Relaxed surfaces of Cu2MnGeSe4 (Pmn21)

Miller indices refer to the conventional cell with roughly a = 8.0 Å, b = 6.9 Å, c = 6.6 Å. A slab's termination, or an adsorbate's site, needn't be the most stable one. Unless it was free, the lattice is the bulk crystal's, which may come from another functional.

A (210) slab with O added as an adsorbate (24 Cu, 12 Ge, 12 Mn, 1 O and 48 Se atoms, net moment 2.1 μB), relaxed in r2SCAN with the first 48 atoms held:
97
Lattice="13.1013 0 0 6.5506 15.8293 0 0 0 22.4703" pbc="T T F"
Se 2.444 0.273 5.706
Se 8.994 0.273 5.706
Ge 6.437 11.96 5.701
Ge 12.988 11.96 5.701
Se 9.002 7.885 5.943
Se 15.553 7.885 5.943
Se 2.555 4.032 6.017
Se 9.106 4.032 6.017
Se 8.836 11.857 5.994
Se 15.386 11.857 5.994
Cu 6.951 15.695 6.617
Cu 13.501 15.695 6.617
Cu 6.847 8.152 6.716
Cu 13.398 8.152 6.716
Mn 9.579 14.059 6.891
Mn 16.129 14.059 6.891
Se 5.643 6.126 7.043
Se 12.194 6.126 7.043
Se 5.543 10.036 7.049
Se 12.093 10.036 7.049
Mn 6.908 3.997 7.134
Mn 13.459 3.997 7.134
Cu 9.657 9.887 7.082
Cu 16.208 9.887 7.082
Se 12.137 13.876 7.093
Se 18.687 13.876 7.093
Cu 3.189 1.99 7.159
Cu 9.74 1.99 7.159
Ge 3.22 6.019 7.164
Ge 9.771 6.019 7.164
Se 5.642 1.83 7.294
Se 12.192 1.83 7.294
Cu 6.563 5.848 9.258
Cu 13.113 5.848 9.258
Cu 6.432 13.866 9.331
Cu 12.983 13.866 9.331
Se 2.309 1.836 9.428
Se 8.86 1.836 9.428
Mn 6.47 9.92 9.36
Se 9.02 9.883 9.429
Mn 13.021 9.92 9.36
Se 15.571 9.883 9.429
Se 8.84 13.927 9.354
Se 15.391 13.927 9.354
Se 8.966 6.034 9.452
Se 15.517 6.034 9.452
Ge 6.441 1.84 9.558
Ge 12.992 1.84 9.558
Ge 16.265 11.965 10.407
Se 5.743 3.92 10.541
Se 12.29 3.913 10.534
Se 12.346 7.716 10.535
Ge 9.769 11.909 10.508
Mn 3.197 3.889 10.594
Mn 9.744 3.895 10.58
Se 5.713 7.788 10.571
Se 5.586 11.965 10.55
Se 12.207 12.018 10.55
Se 12.112 15.716 10.609
Se 18.668 15.707 10.614
Cu 9.701 15.761 10.633
Cu 16.266 15.767 10.636
Cu 3.303 7.975 10.738
Cu 9.96 8.2 10.885
O 10.669 9.876 11.619
Se 15.469 12.011 12.669
Ge 13.075 7.799 12.85
Mn 16.76 9.859 12.846
Cu 6.419 11.814 12.837
Cu 13.012 11.8 12.839
Se 8.85 12.021 12.758
Se 2.287 3.797 12.909
Se 8.852 3.827 12.904
Cu 6.425 3.945 12.871
Cu 12.962 3.95 12.868
Ge 6.503 7.791 12.879
Se 8.864 15.801 12.874
Se 15.417 15.817 12.871
Se 15.496 7.717 12.964
Se 8.923 7.722 13.114
Mn 12.842 15.616 13.078
Mn 19.396 15.61 13.083
Cu 3.569 5.688 13.279
Cu 10.142 5.713 13.321
Mn 10.183 9.922 13.251
Cu 16.776 13.983 13.328
Cu 10.178 13.942 13.379
Se 5.566 1.975 13.953
Se 12.132 1.974 13.956
Se 5.831 9.775 14.015
Se 5.729 5.901 14.058
Se 12.316 5.92 14.063
Se 12.488 9.773 14.099
Ge 9.731 1.892 14.237
Se 12.256 13.564 14.244
Ge 3.165 1.88 14.269
Se 5.711 13.574 14.264

A (210) slab (24 Cu, 12 Ge, 12 Mn and 48 Se atoms), relaxed in r2SCAN with the first 48 atoms held:
96
Lattice="13.1013 0 0 6.5506 15.8293 0 0 0 22.4703" pbc="T T F"
Se 2.444 0.273 5.706
Se 8.994 0.273 5.706
Ge 6.437 11.96 5.701
Ge 12.988 11.96 5.701
Se 9.002 7.885 5.943
Se 15.553 7.885 5.943
Se 2.555 4.032 6.017
Se 9.106 4.032 6.017
Se 8.836 11.857 5.994
Se 15.386 11.857 5.994
Cu 6.951 15.695 6.617
Cu 13.501 15.695 6.617
Cu 6.847 8.152 6.716
Cu 13.398 8.152 6.716
Mn 9.579 14.059 6.891
Mn 16.129 14.059 6.891
Se 5.643 6.126 7.043
Se 12.194 6.126 7.043
Se 5.543 10.036 7.049
Se 12.093 10.036 7.049
Mn 6.908 3.997 7.134
Mn 13.459 3.997 7.134
Cu 9.657 9.887 7.082
Cu 16.208 9.887 7.082
Se 12.137 13.876 7.093
Se 18.687 13.876 7.093
Cu 3.189 1.99 7.159
Cu 9.74 1.99 7.159
Ge 3.22 6.019 7.164
Ge 9.771 6.019 7.164
Se 5.642 1.83 7.294
Se 12.192 1.83 7.294
Cu 6.563 5.848 9.258
Cu 13.113 5.848 9.258
Cu 6.432 13.866 9.331
Cu 12.983 13.866 9.331
Se 2.309 1.836 9.428
Se 8.86 1.836 9.428
Mn 6.47 9.92 9.36
Se 9.02 9.883 9.429
Mn 13.021 9.92 9.36
Se 15.571 9.883 9.429
Se 8.84 13.927 9.354
Se 15.391 13.927 9.354
Se 8.966 6.034 9.452
Se 15.517 6.034 9.452
Ge 6.441 1.84 9.558
Ge 12.992 1.84 9.558
Ge 9.709 11.963 10.408
Ge 16.26 11.966 10.406
Se 5.739 3.916 10.538
Se 12.289 3.916 10.539
Se 5.702 7.784 10.544
Se 12.252 7.784 10.545
Se 5.581 11.964 10.537
Se 12.131 11.964 10.54
Mn 3.193 3.889 10.596
Mn 9.743 3.89 10.596
Se 12.117 15.708 10.613
Se 18.667 15.708 10.612
Cu 9.712 15.768 10.641
Cu 16.262 15.768 10.641
Cu 3.299 7.974 10.731
Cu 9.85 7.973 10.733
Se 8.909 11.992 12.666
Se 15.458 11.995 12.665
Ge 6.514 7.784 12.833
Ge 13.068 7.776 12.831
Mn 10.223 9.844 12.849
Mn 16.767 9.849 12.85
Cu 6.458 11.789 12.798
Cu 13.005 11.789 12.799
Se 2.294 3.797 12.914
Se 8.842 3.802 12.914
Cu 6.418 3.937 12.866
Cu 12.973 3.933 12.869
Se 8.941 7.706 12.947
Se 15.492 7.707 12.948
Se 8.857 15.796 12.874
Se 15.409 15.799 12.875
Mn 12.834 15.604 13.084
Mn 19.385 15.599 13.083
Cu 3.585 5.688 13.271
Cu 10.136 5.691 13.277
Cu 10.219 13.966 13.327
Cu 16.77 13.968 13.327
Se 5.57 1.967 13.957
Se 12.123 1.964 13.959
Se 5.747 5.91 14.04
Se 12.3 5.905 14.041
Se 5.86 9.762 13.982
Se 12.419 9.758 13.981
Ge 9.724 1.873 14.249
Se 5.717 13.534 14.225
Se 12.269 13.539 14.224
Ge 3.171 1.869 14.257
